Relaxed structures from a DFT study of interstitial H in amorphous In-Zn oxide (In:Zn = 1:1)

They can include metastable forms and reference structures, such as a clean host or a free molecule. Learned potentials proposed many of the starting structures, and made any amorphous part.

A periodic cell (HIn36O90Zn36, charge +1), relaxed in r2SCAN:
163
Lattice="12.7925 0 0 0 12.7925 0 0 0 12.7925" pbc="T T T"
Zn 9.118 9.709 0.119
O 2.919 3.957 0.312
O 8.474 5.927 0.451
In 12.572 0.942 0.621
O 1.833 1.417 0.716
Zn 4.806 3.372 0.654
O 11.335 6.401 0.665
In 6.61 6.848 0.678
In 0.118 8.043 0.746
O 11.911 3.091 0.831
O 7.367 8.901 0.843
O 8.63 2.671 0.878
In 5.758 12.608 0.915
O 3.795 12 1.083
O 10.583 0.682 1.212
O 1.375 6.469 1.169
O 7.736 0.027 1.33
O 1.456 10.205 1.289
Zn 12.48 4.964 1.385
In 3.448 9.88 1.892
O 9.561 10.154 1.93
Zn 9.705 6.16 1.986
Zn 2.269 3.363 2.111
Zn 7.402 1.871 2.223
In 10.339 2.687 2.22
In 2.516 0.185 2.391
O 5.862 3.105 2.384
O 0.464 12.648 2.435
In 9.536 12.172 2.486
O 12.284 8.674 2.57
O 5.994 6.748 2.655
O 0.803 4.431 2.853
Zn 2.107 6.152 2.939
In 7.651 9.466 2.871
O 5.423 9.883 2.949
O 10.221 4.639 3.028
O 8.968 7.62 3.015
In 0.205 10.585 2.96
Zn 10.503 8.816 3.061
O 5.762 0.215 3.24
O 3.103 8.07 3.213
O 2.9 1.967 3.34
O 8.877 1.323 3.407
O 3.512 4.776 3.355
In 5.604 4.951 3.52
O 2.955 11.392 3.801
O 11.258 11.7 3.796
In 4.872 1.958 4.017
O 11.59 2.167 3.966
O 8.356 11.231 4.044
Zn 12.452 0.476 4.119
In 5.09 8.111 4.156
Zn 4.877 11.37 4.21
Zn 0.056 3.636 4.431
Zn 7.223 12.665 4.569
Zn 10.104 4.929 4.919
O 7.128 8.604 4.851
O 0.795 9.837 4.873
Zn 9.877 1.739 4.972
Zn 8.89 7.667 4.993
O 10.361 9.09 5.024
O 5.689 3.58 5.118
O 1.609 6.309 5.091
In 2.152 8.275 5.143
O 4.904 6.328 5.303
In 3.133 4.839 5.438
In 10.068 11.138 5.438
O 0.902 0.166 5.647
O 4.126 0.847 5.631
O 1.625 3.366 5.681
O 3.834 9.355 5.729
Zn 2.344 1.559 5.752
O 9.17 3.343 5.79
O 5.973 11.363 5.821
O 11.823 4.43 5.933
In 2.227 11.272 5.853
Zn 12.079 9.119 6.009
O 7.294 1.01 6.129
O 9.515 6.319 6.073
O 10.338 0.425 6.316
Zn 0.249 5.857 6.511
In 7.179 3.102 6.573
In 7.066 9.75 6.596
O 11.617 10.856 6.964
O 8.633 11.012 7.021
Zn 12.224 0.156 7.06
O 12.36 7.563 7.085
In 5.414 0.156 7.153
In 5.593 6.132 7.266
In 10.612 3.272 7.358
O 3.825 4.761 7.405
O 1.713 9.97 7.471
Zn 0.931 3.167 7.578
O 7.214 4.915 7.592
In 8.614 0.276 7.651
O 5.912 8.364 7.675
O 3.716 11.715 7.701
O 2.384 1.819 7.821
In 10.479 6.956 7.82
O 2.658 7.519 7.759
H 1.756 7.881 7.845
In 3.781 9.453 7.899
O 5.757 2.23 7.999
O 12.162 2.06 8.077
O 9.37 8.658 8.207
O 0.954 5.023 8.28
Zn 10.151 10.461 8.331
O 8.889 2.397 8.442
Zn 0.215 10.502 8.472
In 3.916 2.952 8.573
O 10.429 4.934 8.566
O 0.551 12.439 8.698
O 6.799 12.63 8.845
In 2.593 0.071 9.09
In 2.818 5.87 9.094
In 8.413 4.719 9.319
O 5.046 6.255 9.324
O 9.651 12.287 9.376
Zn 12.365 5.302 9.655
O 11.586 10.232 9.722
In 6.221 7.951 9.801
O 4.336 9.283 9.901
O 4.239 1.176 10.022
O 11.328 6.883 10.008
In 12.607 1.029 10.051
Zn 9.491 1.51 10.059
In 6.273 1.648 10.065
Zn 8.977 8.53 10.061
O 3.5 4.136 10.243
O 8.123 6.671 10.155
O 6.854 3.699 10.479
O 7.384 9.589 10.471
O 1.677 1.675 10.639
In 7.726 11.665 10.562
Zn 11.872 8.585 10.652
Zn 5.286 4.983 10.828
O 2.476 6.727 10.98
O 2.595 11.796 11.04
O 11.027 1.726 11.121
Zn 10.932 11.508 11.056
O 7.929 1.029 11.152
O 0.204 4.381 11.215
O 9.626 4.37 11.23
Zn 4.204 10.791 11.178
Zn 1.904 3.467 11.315
Zn 3.659 8.079 11.472
In 9.976 6.427 11.723
O 10.036 8.536 11.709
Zn 11.338 3.533 11.792
O 5.625 7.555 11.794
O 0.48 9.05 11.817
O 12.575 12.296 11.823
O 5.946 11.489 11.863
In 3.194 0.849 12.003
O 9.286 11.47 12.024
Zn 1.149 10.847 12.168
Zn 6.107 9.539 12.35
In 7.842 4.033 12.397
Zn 2.331 5.697 12.53
O 5.047 1.582 12.716
O 5.873 4.867 12.73
O 4.059 9.46 12.737
Zn 9.015 0.702 12.755

A periodic cell (HIn36O90Zn36, charge +1), relaxed in HSE06:
163
Lattice="12.7925 0 0 0 12.7925 0 0 0 12.7925" pbc="T T T"
Zn 9.093 9.711 0.116
O 2.908 3.943 0.321
O 8.458 5.924 0.445
In 12.566 0.92 0.645
Zn 4.806 3.367 0.646
O 1.829 1.329 0.686
O 11.314 6.356 0.669
In 6.601 6.839 0.666
In 0.024 7.957 0.727
O 11.894 3.055 0.836
O 8.619 2.671 0.874
O 7.345 8.889 0.85
In 5.764 12.609 0.894
O 10.571 0.666 1.213
O 1.349 6.465 1.184
O 3.862 11.946 1.178
O 7.721 0.029 1.336
O 1.526 10.345 1.334
Zn 12.457 4.913 1.407
In 3.485 9.858 1.857
O 9.517 10.175 1.927
Zn 9.669 6.139 1.997
Zn 2.289 3.374 2.147
Zn 7.392 1.875 2.226
In 10.323 2.668 2.222
In 2.512 0.147 2.377
O 5.849 3.114 2.376
O 12.262 8.739 2.496
In 9.521 12.18 2.497
O 0.456 12.677 2.467
O 5.985 6.722 2.64
O 0.8 4.423 2.869
Zn 2.089 6.142 2.948
In 7.645 9.466 2.867
In 0.21 10.608 2.943
O 10.213 4.619 3.027
O 8.982 7.635 3.004
O 5.424 9.863 2.959
Zn 10.495 8.862 3.054
O 3.126 8.08 3.181
O 5.78 0.241 3.263
O 2.922 1.937 3.3
O 8.883 1.334 3.399
O 3.51 4.779 3.381
In 5.602 4.942 3.521
O 11.246 11.692 3.791
O 2.95 11.45 3.897
In 4.871 1.967 4.012
O 11.575 2.171 3.971
Zn 12.429 0.477 4.137
O 8.356 11.233 4.051
In 5.103 8.092 4.151
Zn 4.875 11.377 4.182
Zn 0.048 3.626 4.451
Zn 7.218 12.662 4.583
O 7.132 8.61 4.838
O 0.786 9.837 4.847
Zn 10.108 4.913 4.93
Zn 9.867 1.736 4.98
Zn 8.907 7.68 4.979
O 10.372 9.101 5.014
O 5.757 3.571 5.084
O 1.628 6.354 5.096
In 2.169 8.318 5.074
O 4.929 6.315 5.298
In 3.126 4.874 5.449
In 10.067 11.134 5.438
O 0.884 0.195 5.673
O 4.151 0.955 5.677
O 1.638 3.391 5.687
O 3.867 9.282 5.732
Zn 2.343 1.574 5.774
O 9.184 3.336 5.815
O 5.952 11.374 5.818
In 2.177 11.299 5.868
O 11.829 4.433 5.959
Zn 12.082 9.118 6.009
O 7.306 1.007 6.143
O 9.523 6.329 6.059
O 10.328 0.403 6.309
Zn 0.26 5.872 6.514
In 7.191 3.098 6.569
In 7.036 9.765 6.564
O 11.618 10.855 6.964
O 8.623 10.985 7.005
In 5.412 0.165 7.144
Zn 12.209 0.18 7.079
O 12.344 7.561 7.091
In 5.61 6.135 7.257
In 10.604 3.286 7.386
O 3.839 4.77 7.395
O 1.713 9.979 7.446
In 8.61 0.252 7.641
Zn 0.922 3.185 7.581
O 7.209 4.904 7.593
O 5.947 8.358 7.665
O 3.702 11.732 7.685
O 2.38 1.843 7.84
In 10.476 6.945 7.811
O 2.661 7.532 7.821
H 1.752 7.867 7.852
In 3.765 9.451 7.877
O 5.767 2.241 7.995
O 12.152 2.074 8.084
O 9.417 8.643 8.244
O 0.97 5.039 8.293
Zn 10.161 10.451 8.33
O 8.897 2.364 8.432
In 3.929 2.957 8.549
Zn 0.216 10.528 8.465
O 10.387 4.95 8.566
O 0.566 12.457 8.707
O 6.791 12.623 8.829
In 2.608 0.09 9.082
In 2.843 5.867 9.098
In 8.398 4.734 9.32
O 5.062 6.261 9.307
O 9.624 12.258 9.362
Zn 12.42 5.345 9.692
O 11.603 10.238 9.733
In 6.222 7.96 9.784
O 4.344 9.29 9.865
O 4.259 1.188 10.007
Zn 9.487 1.477 10.047
In 6.294 1.649 10.021
O 11.338 6.876 10.044
In 12.63 1.031 10.064
Zn 8.974 8.511 10.079
O 3.518 4.13 10.218
O 8.111 6.666 10.16
O 6.875 3.688 10.474
O 7.384 9.584 10.465
In 7.715 11.658 10.548
O 1.691 1.684 10.623
Zn 11.863 8.598 10.668
Zn 5.305 4.979 10.807
O 2.497 6.697 10.989
O 2.609 11.814 11.037
O 7.915 1.011 11.135
O 11.033 1.72 11.084
Zn 10.93 11.507 11.062
O 0.212 4.375 11.236
O 9.624 4.374 11.239
Zn 4.207 10.79 11.159
Zn 1.919 3.472 11.3
Zn 3.679 8.069 11.43
In 9.965 6.415 11.721
O 10.03 8.514 11.736
Zn 11.337 3.513 11.787
O 5.637 7.547 11.776
O 12.568 12.304 11.831
O 0.445 9.056 11.888
O 5.949 11.48 11.854
In 3.192 0.863 11.972
O 9.269 11.463 12.005
Zn 1.147 10.858 12.208
Zn 6.109 9.528 12.334
In 7.847 4.033 12.394
Zn 2.314 5.694 12.555
O 5.01 1.559 12.735
O 5.882 4.856 12.712
O 4.058 9.449 12.704
Zn 8.992 0.687 12.757

A periodic cell (HIn36O90Zn36, net moment 1 μB), relaxed in r2SCAN:
163
Lattice="12.7925 0 0 0 12.7925 0 0 0 12.7925" pbc="T T T"
Zn 8.997 0.708 0.008
Zn 9.049 9.729 0.135
O 3.902 9.345 0.229
O 2.919 4.011 0.329
O 8.459 5.981 0.46
In 12.55 0.958 0.59
Zn 4.79 3.407 0.587
O 1.807 1.504 0.739
O 11.328 6.451 0.667
In 6.612 6.923 0.712
In 5.768 12.702 0.685
O 11.896 3.122 0.843
In 0.162 8.101 0.813
O 3.799 12.255 0.829
O 8.587 2.711 0.912
O 7.283 9.035 0.889
O 10.562 0.692 1.216
O 1.388 6.49 1.234
O 1.402 10.114 1.331
O 7.653 0.05 1.372
Zn 12.493 5.002 1.374
O 9.525 10.194 1.937
Zn 2.191 3.243 2.048
Zn 9.712 6.203 1.985
In 3.324 9.652 2.149
In 10.319 2.719 2.211
In 2.513 0.116 2.292
Zn 7.375 1.885 2.264
O 5.79 3.066 2.324
O 0.452 12.612 2.386
In 9.533 12.201 2.519
O 12.249 8.662 2.64
O 5.992 6.751 2.685
O 0.806 4.386 2.841
In 7.611 9.526 2.944
O 10.204 4.669 3.02
Zn 2.108 6.092 3.025
O 8.917 7.652 2.999
Zn 10.453 8.848 3.041
In 0.219 10.554 3.036
O 5.398 9.854 3.092
O 8.893 1.364 3.386
O 2.855 1.846 3.365
O 3.511 4.654 3.421
O 5.677 0.19 3.484
In 5.587 4.945 3.52
O 3.109 7.925 3.451
O 2.902 11.261 3.593
O 11.282 11.7 3.811
O 11.567 2.18 3.941
In 4.823 1.984 3.977
Zn 12.465 0.511 4.056
O 8.38 11.275 4.075
In 5.153 8.088 4.287
Zn 0.036 3.629 4.428
Zn 4.822 11.296 4.431
Zn 7.16 12.571 4.722
Zn 10.072 4.898 4.908
Zn 9.865 1.744 4.973
O 5.846 3.498 5.034
Zn 8.877 7.663 4.983
O 7.167 8.647 4.961
O 10.332 9.109 5.009
O 0.876 9.696 4.969
O 1.59 6.17 5.125
O 4.945 6.253 5.32
In 3.112 4.726 5.487
In 2.248 8.093 5.505
In 10.097 11.161 5.457
O 0.877 0.189 5.588
H 3.826 2.417 5.735
O 1.551 3.252 5.706
O 3.81 9.53 5.738
In 2.207 11.242 5.705
Zn 2.408 1.473 5.769
O 9.154 3.326 5.821
O 3.758 0.009 5.904
O 11.806 4.42 5.922
O 9.491 6.293 6.04
Zn 12.047 9.06 5.954
O 6.088 11.261 6.001
O 7.309 0.983 6.217
O 10.387 0.456 6.322
Zn 0.24 5.825 6.549
In 7.155 3.065 6.646
In 7.256 9.655 6.855
O 11.678 10.813 6.935
Zn 12.255 0.216 7.05
O 12.33 7.536 7.056
O 8.731 11.086 7.082
In 5.49 0.027 7.332
In 5.53 6.134 7.324
In 10.603 3.301 7.376
O 3.81 4.686 7.436
O 2.913 7.53 7.527
Zn 0.939 3.135 7.624
O 7.167 4.895 7.624
In 8.705 0.341 7.713
O 5.921 8.295 7.697
O 1.986 10.562 7.718
O 2.341 1.696 7.841
In 10.459 6.935 7.778
In 3.86 9.41 7.928
O 5.66 2.165 7.992
O 9.337 8.652 8.04
O 12.143 2.112 8.114
O 0.957 5.019 8.3
Zn 10.201 10.452 8.315
Zn 0.223 10.54 8.442
O 8.912 2.447 8.5
O 10.405 4.962 8.576
O 4.355 11.501 8.556
In 3.826 2.879 8.653
O 0.446 12.494 8.72
In 2.559 12.604 8.939
O 6.945 12.774 8.95
In 2.821 6.009 9.023
In 8.386 4.731 9.334
O 5.051 6.256 9.389
O 9.78 12.37 9.43
Zn 12.395 5.377 9.681
O 11.591 10.205 9.694
O 7.433 9.721 9.85
In 6.199 7.986 9.873
Zn 8.973 8.548 9.942
O 4.162 1.134 9.996
O 11.293 6.922 9.998
O 4.303 9.153 9.984
In 12.608 1.082 10.075
Zn 9.481 1.561 10.143
In 6.195 1.655 10.215
O 3.443 4.187 10.231
O 8.126 6.704 10.157
O 6.833 3.704 10.501
Zn 4.457 11.024 10.54
In 7.811 11.654 10.537
O 1.624 1.77 10.717
Zn 11.859 8.595 10.686
Zn 5.231 4.958 10.83
O 2.472 6.765 10.972
Zn 10.968 11.53 11.04
O 2.63 11.731 10.976
O 7.934 1.044 11.23
O 11.047 1.774 11.183
Zn 1.88 3.554 11.339
O 9.6 4.404 11.25
O 0.183 4.5 11.284
Zn 3.574 8.179 11.551
In 9.943 6.476 11.716
O 9.931 8.587 11.652
Zn 11.332 3.596 11.807
O 0.467 9.051 11.835
O 5.972 11.406 11.76
O 12.613 12.284 11.831
In 3.139 0.835 11.936
O 5.65 7.716 11.869
O 9.303 11.468 12.032
Zn 1.262 10.81 12.147
In 7.816 4.075 12.419
O 5.144 1.696 12.454
Zn 2.32 5.763 12.542
Zn 5.765 9.625 12.64
O 5.859 4.941 12.726

A periodic cell (HIn36O90Zn36, net moment 1 μB), relaxed in HSE06:
163
Lattice="12.7925 0 0 0 12.7925 0 0 0 12.7925" pbc="T T T"
Zn 9.009 0.702 0.028
Zn 9.044 9.742 0.131
O 3.892 9.373 0.239
O 2.918 4.031 0.32
O 8.481 5.996 0.439
Zn 4.793 3.463 0.531
In 5.811 12.766 0.514
In 12.569 0.959 0.627
O 11.343 6.46 0.665
In 6.643 6.925 0.657
O 1.829 1.524 0.819
O 11.918 3.11 0.84
In 0.148 8.098 0.81
O 8.649 2.746 0.873
O 7.282 9.031 0.884
O 3.857 12.378 0.865
O 10.573 0.694 1.241
O 1.407 6.529 1.242
O 7.59 0.103 1.427
Zn 12.502 5.005 1.361
O 1.421 10.137 1.35
O 9.492 10.248 1.935
Zn 2.158 3.23 2.038
Zn 9.712 6.21 1.984
Zn 7.458 1.957 2.215
In 10.356 2.737 2.216
In 3.311 9.642 2.157
In 2.543 0.107 2.349
O 5.83 3.061 2.285
O 0.478 12.612 2.404
O 6.059 6.643 2.631
O 12.231 8.707 2.601
In 9.518 12.239 2.551
O 0.809 4.398 2.838
In 7.641 9.551 2.925
O 10.197 4.674 3.02
Zn 2.1 6.072 3.025
O 8.932 7.691 2.97
Zn 10.45 8.914 3.036
In 0.229 10.562 3.034
O 5.421 9.762 3.053
O 8.923 1.412 3.374
O 3.532 4.639 3.408
O 2.832 1.811 3.527
In 5.603 4.892 3.531
O 3.184 7.926 3.462
O 2.892 11.246 3.635
In 4.845 2.014 3.838
O 11.264 11.688 3.799
O 5.427 0.077 3.88
Zn 12.421 0.5 4.041
O 11.585 2.201 3.955
In 5.263 7.943 4.141
O 8.361 11.305 4.086
Zn 0.041 3.668 4.452
Zn 4.861 10.931 4.537
Zn 7.096 12.499 4.825
Zn 10.054 4.896 4.918
Zn 8.882 7.691 4.946
O 7.161 8.672 4.948
Zn 9.871 1.772 4.983
O 10.326 9.136 5.002
O 0.868 9.655 4.951
O 5.686 3.438 5.074
O 1.623 6.208 5.116
H 4.256 0.1 5.162
O 4.997 6.23 5.297
In 3.143 4.769 5.475
In 2.311 8.116 5.475
In 10.099 11.174 5.465
O 0.808 0.132 5.59
Zn 2.224 1.52 5.71
O 1.6 3.343 5.721
In 2.112 11.229 5.717
O 9.127 3.328 5.838
O 3.739 9.667 5.774
O 11.79 4.449 5.946
O 3.725 0.174 5.988
O 9.444 6.312 6.008
Zn 12.041 9.053 5.95
O 6.064 11.215 6.128
O 10.387 0.453 6.312
O 7.314 0.97 6.264
Zn 0.258 5.852 6.54
In 7.119 3.051 6.631
In 7.297 9.619 6.895
O 11.672 10.801 6.94
Zn 12.231 0.251 7.076
O 12.289 7.53 7.056
O 8.735 11.096 7.083
In 5.549 6.161 7.317
In 5.546 0.027 7.429
In 10.58 3.343 7.398
O 3.833 4.716 7.417
O 2.941 7.577 7.498
Zn 0.938 3.198 7.62
O 7.133 4.875 7.604
In 8.736 0.353 7.724
In 10.427 6.93 7.733
O 5.918 8.298 7.696
O 1.965 10.618 7.736
O 2.342 1.735 7.811
In 3.836 9.466 7.933
O 5.655 2.163 8.002
O 9.318 8.645 8.033
O 12.142 2.168 8.113
O 0.986 5.08 8.317
Zn 10.2 10.439 8.31
O 8.928 2.427 8.495
O 10.303 5.009 8.545
Zn 0.202 10.592 8.462
In 3.831 2.903 8.62
O 4.308 11.559 8.563
O 0.431 12.549 8.746
O 6.968 0.015 8.994
In 2.861 6.046 9.001
In 2.537 12.68 8.981
In 8.35 4.777 9.314
O 5.055 6.283 9.373
O 9.761 12.379 9.449
Zn 12.52 5.5 9.749
O 11.572 10.236 9.71
O 7.435 9.734 9.825
In 6.176 8.018 9.868
Zn 8.948 8.523 9.942
O 4.137 1.169 9.996
O 11.3 6.933 10.014
O 4.292 9.187 9.968
In 12.588 1.141 10.081
Zn 9.431 1.578 10.166
In 6.181 1.687 10.224
O 3.46 4.203 10.196
O 8.075 6.718 10.16
O 6.861 3.713 10.483
Zn 4.423 11.055 10.537
In 7.828 11.653 10.527
Zn 11.832 8.629 10.699
O 1.603 1.78 10.757
Zn 5.255 4.968 10.792
O 2.479 6.779 10.952
Zn 10.961 11.574 11.047
O 2.619 11.777 11.008
O 11.022 1.798 11.168
O 9.62 4.438 11.237
O 7.895 1.04 11.275
Zn 1.91 3.577 11.31
O 0.213 4.533 11.324
Zn 3.566 8.212 11.54
In 9.971 6.482 11.715
O 9.915 8.585 11.652
O 5.975 11.391 11.725
Zn 11.344 3.607 11.803
O 5.636 7.739 11.862
O 0.444 9.07 11.858
O 12.604 12.322 11.859
In 3.122 0.872 11.964
O 9.286 11.49 12.043
Zn 1.238 10.834 12.169
O 5.147 1.759 12.385
In 7.854 4.098 12.39
Zn 2.302 5.788 12.536
O 5.901 4.954 12.687
Zn 5.755 9.63 12.66

A periodic cell (HIn36O90Zn36, charge -1), relaxed in r2SCAN:
163
Lattice="12.7925 0 0 0 12.7925 0 0 0 12.7925" pbc="T T T"
Zn 8.963 0.717 0.033
Zn 9.035 9.727 0.135
O 3.896 9.35 0.222
O 2.896 4.011 0.324
O 8.45 5.978 0.472
In 12.535 0.961 0.59
Zn 4.765 3.407 0.575
O 1.793 1.493 0.705
O 11.326 6.45 0.685
In 6.603 6.928 0.7
In 5.755 12.731 0.679
In 0.169 8.114 0.826
O 3.793 12.259 0.829
O 8.55 2.703 0.943
O 11.878 3.124 0.86
O 7.27 9.043 0.883
O 10.545 0.693 1.218
O 1.39 6.501 1.242
O 1.395 10.103 1.326
O 7.633 0.043 1.389
Zn 12.486 5.004 1.4
O 9.503 10.196 1.94
Zn 9.706 6.205 1.996
Zn 2.215 3.266 2.078
In 3.328 9.667 2.145
In 10.294 2.717 2.223
In 2.507 0.143 2.287
Zn 7.324 1.889 2.323
O 5.727 3.052 2.276
O 0.442 12.611 2.372
In 9.525 12.2 2.528
O 12.238 8.679 2.646
O 5.971 6.791 2.666
O 0.807 4.399 2.853
In 7.588 9.536 2.941
O 10.191 4.669 3.03
Zn 2.13 6.096 3.031
O 8.911 7.66 2.996
Zn 10.443 8.865 3.047
O 5.384 9.889 3.103
In 0.242 10.559 3.052
O 8.879 1.35 3.4
O 2.834 1.852 3.369
O 3.541 4.666 3.398
O 3.099 7.936 3.445
O 5.675 0.27 3.504
In 5.633 4.969 3.504
O 2.868 11.263 3.575
O 11.273 11.681 3.808
O 11.553 2.173 3.937
Zn 12.454 0.503 4.048
In 4.819 2.07 4.051
O 8.374 11.276 4.088
In 5.131 8.104 4.293
Zn 0.021 3.625 4.439
Zn 4.803 11.378 4.424
Zn 7.166 12.606 4.71
O 6.238 3.516 4.833
Zn 10.055 4.892 4.923
O 7.156 8.647 4.946
Zn 9.866 1.728 4.984
Zn 8.864 7.657 4.977
O 10.324 9.098 5.019
O 0.883 9.675 4.981
O 1.624 6.144 5.135
O 4.965 6.247 5.31
In 3.102 4.625 5.469
In 2.253 8.069 5.518
In 10.095 11.152 5.467
O 0.833 0.13 5.575
H 3.977 2.659 5.621
Zn 2.391 1.458 5.719
O 1.5 3.239 5.711
O 3.818 9.499 5.74
In 2.212 11.236 5.708
O 9.199 3.307 5.853
O 11.778 4.446 5.931
O 3.749 12.764 5.891
O 9.45 6.29 6.05
Zn 12.048 9.045 5.956
O 6.095 11.276 5.983
O 7.326 0.981 6.234
O 10.384 0.431 6.33
Zn 0.263 5.797 6.546
In 7.19 3.081 6.626
In 7.229 9.677 6.816
O 11.672 10.784 6.947
Zn 12.258 0.199 7.043
O 12.335 7.512 7.048
O 8.731 11.067 7.103
In 5.477 0.037 7.309
In 5.536 6.13 7.312
In 10.627 3.303 7.398
O 3.812 4.702 7.434
O 2.902 7.536 7.548
Zn 0.946 3.111 7.608
O 7.168 4.891 7.648
In 8.704 0.335 7.727
O 5.935 8.302 7.699
O 1.988 10.553 7.725
O 2.366 1.682 7.8
In 10.464 6.914 7.768
In 3.862 9.406 7.929
O 5.683 2.176 7.985
O 12.151 2.095 8.123
O 9.358 8.629 8.072
O 0.961 5.001 8.313
Zn 10.201 10.427 8.324
Zn 0.224 10.531 8.447
O 8.931 2.442 8.524
O 4.368 11.49 8.547
In 3.835 2.879 8.618
O 10.405 4.961 8.598
O 0.45 12.484 8.715
In 2.568 12.603 8.909
In 2.83 5.996 9.017
O 6.938 12.763 8.95
In 8.389 4.718 9.349
O 5.062 6.257 9.383
O 9.779 12.369 9.445
Zn 12.418 5.383 9.696
O 11.593 10.203 9.707
In 6.205 7.982 9.87
O 7.445 9.704 9.921
O 4.157 1.122 9.964
O 11.302 6.91 10.021
Zn 8.982 8.529 9.963
O 4.307 9.152 9.985
In 12.61 1.066 10.075
Zn 9.489 1.557 10.166
In 6.19 1.652 10.202
O 3.456 4.17 10.22
O 8.13 6.69 10.185
O 6.838 3.696 10.511
Zn 4.457 11.029 10.528
In 7.807 11.657 10.545
O 1.629 1.772 10.679
Zn 11.857 8.591 10.697
Zn 5.234 4.95 10.819
O 2.475 6.757 10.964
Zn 10.959 11.528 11.048
O 2.624 11.726 10.961
O 7.928 1.044 11.236
O 11.066 1.779 11.194
Zn 1.893 3.54 11.337
O 9.6 4.39 11.275
O 0.202 4.511 11.309
Zn 3.573 8.173 11.548
In 9.945 6.464 11.731
O 9.942 8.578 11.676
Zn 11.346 3.602 11.818
O 0.478 9.041 11.834
O 5.961 11.423 11.758
O 12.609 12.278 11.83
In 3.129 0.828 11.913
O 5.641 7.721 11.863
O 9.297 11.469 12.043
Zn 1.263 10.807 12.144
O 5.128 1.698 12.411
In 7.803 4.069 12.437
Zn 2.278 5.759 12.533
Zn 5.759 9.636 12.624
O 5.85 4.947 12.716

A periodic cell (HIn36O90Zn36, charge -1), relaxed in HSE06:
163
Lattice="12.7925 0 0 0 12.7925 0 0 0 12.7925" pbc="T T T"
Zn 8.928 0.696 0.044
Zn 9.008 9.723 0.12
O 3.883 9.328 0.222
O 2.892 4.012 0.306
O 8.448 5.975 0.476
In 12.514 0.938 0.601
Zn 4.766 3.431 0.576
In 5.747 12.742 0.632
O 1.764 1.465 0.682
O 11.324 6.443 0.717
In 6.598 6.913 0.679
O 3.794 12.274 0.831
O 8.546 2.706 0.945
O 11.867 3.097 0.874
In 0.158 8.112 0.857
O 7.25 9.025 0.872
O 10.527 0.679 1.219
O 1.384 6.522 1.262
O 1.402 10.117 1.35
O 7.593 0.055 1.398
Zn 12.412 4.991 1.497
O 9.453 10.224 1.931
Zn 2.148 3.221 1.999
Zn 9.683 6.205 2.011
In 3.327 9.668 2.136
In 10.282 2.701 2.224
In 2.5 0.136 2.278
Zn 7.311 1.901 2.32
O 5.726 3.085 2.281
O 0.44 12.607 2.38
In 9.515 12.207 2.543
O 5.978 6.774 2.643
O 12.211 8.723 2.634
O 0.815 4.38 2.865
In 7.575 9.551 2.913
O 10.237 4.664 3.018
Zn 2.158 6.074 3.015
O 8.913 7.687 2.98
Zn 10.421 8.92 3.043
O 5.385 9.895 3.087
In 0.251 10.564 3.062
O 2.835 1.861 3.309
O 8.877 1.353 3.399
O 3.569 4.687 3.445
O 3.119 7.949 3.439
O 5.663 0.317 3.529
In 5.645 4.985 3.531
O 2.877 11.27 3.57
O 11.261 11.668 3.805
O 11.547 2.165 3.938
In 4.792 2.114 4.018
Zn 12.442 0.49 4.053
O 8.368 11.287 4.095
In 5.141 8.105 4.247
Zn 4.792 11.417 4.388
Zn 0.022 3.609 4.459
Zn 7.168 12.645 4.696
O 6.242 3.521 4.833
Zn 10.077 4.875 4.929
O 7.15 8.667 4.911
Zn 9.866 1.721 4.994
Zn 8.867 7.681 4.953
O 10.328 9.111 5.018
O 0.899 9.668 4.975
O 1.643 6.155 5.146
O 5.017 6.293 5.307
In 3.09 4.62 5.474
In 2.285 8.072 5.501
In 10.086 11.146 5.473
O 0.827 0.117 5.576
H 3.985 2.649 5.612
O 1.507 3.238 5.727
O 3.817 9.507 5.749
In 2.218 11.231 5.714
Zn 2.381 1.449 5.754
O 9.216 3.301 5.863
O 3.722 12.762 5.921
O 11.791 4.442 5.966
O 9.454 6.304 6.005
Zn 12.055 9.041 5.952
O 6.069 11.321 5.955
O 7.344 0.982 6.246
O 10.373 0.397 6.323
In 7.202 3.075 6.61
Zn 0.283 5.804 6.559
In 7.157 9.722 6.735
O 11.665 10.773 6.949
Zn 12.251 0.196 7.042
O 12.319 7.502 7.046
O 8.709 11.023 7.1
In 5.466 0.043 7.306
In 5.566 6.152 7.29
In 10.611 3.318 7.434
O 3.841 4.71 7.406
O 2.91 7.542 7.538
Zn 0.935 3.122 7.62
O 7.148 4.872 7.64
In 8.701 0.308 7.725
In 10.461 6.886 7.734
O 5.958 8.336 7.701
O 1.985 10.55 7.72
O 2.373 1.705 7.824
In 3.838 9.411 7.931
O 5.693 2.161 7.971
O 12.142 2.104 8.122
O 9.423 8.589 8.144
O 1 5.016 8.341
Zn 10.206 10.393 8.322
Zn 0.222 10.546 8.449
O 8.944 2.388 8.507
O 4.353 11.498 8.539
In 3.866 2.886 8.588
O 10.28 4.986 8.563
O 0.466 12.499 8.711
In 2.577 12.627 8.916
O 6.93 12.742 8.943
In 2.888 6.003 8.993
In 8.35 4.752 9.351
O 5.089 6.266 9.353
O 9.758 12.343 9.441
O 11.606 10.204 9.72
Zn 12.648 5.517 9.825
In 6.192 7.998 9.872
O 4.178 1.13 9.961
Zn 8.973 8.48 9.997
O 4.296 9.146 9.975
O 7.454 9.67 10.045
In 12.627 1.061 10.072
O 11.357 6.862 10.094
Zn 9.496 1.544 10.165
In 6.204 1.646 10.176
O 3.507 4.166 10.183
O 8.091 6.674 10.224
O 6.869 3.678 10.504
Zn 4.441 11.023 10.517
In 7.798 11.649 10.538
O 1.65 1.743 10.663
Zn 11.837 8.597 10.716
Zn 5.267 4.955 10.803
O 2.445 6.734 10.923
Zn 10.941 11.524 11.042
O 2.615 11.731 10.958
O 11.097 1.818 11.149
O 7.921 1.031 11.225
Zn 1.994 3.484 11.323
O 9.636 4.398 11.3
O 0.328 4.546 11.416
Zn 3.56 8.138 11.542
O 9.953 8.548 11.705
Zn 11.404 3.619 11.825
In 9.97 6.446 11.759
O 5.945 11.419 11.751
O 12.588 12.288 11.832
In 3.135 0.808 11.913
O 5.614 7.69 11.855
O 0.456 9.033 11.874
O 9.277 11.467 12.036
Zn 1.244 10.802 12.152
O 5.103 1.702 12.414
In 7.835 4.072 12.429
Zn 2.056 5.717 12.476
Zn 5.742 9.616 12.607
O 5.887 4.931 12.692
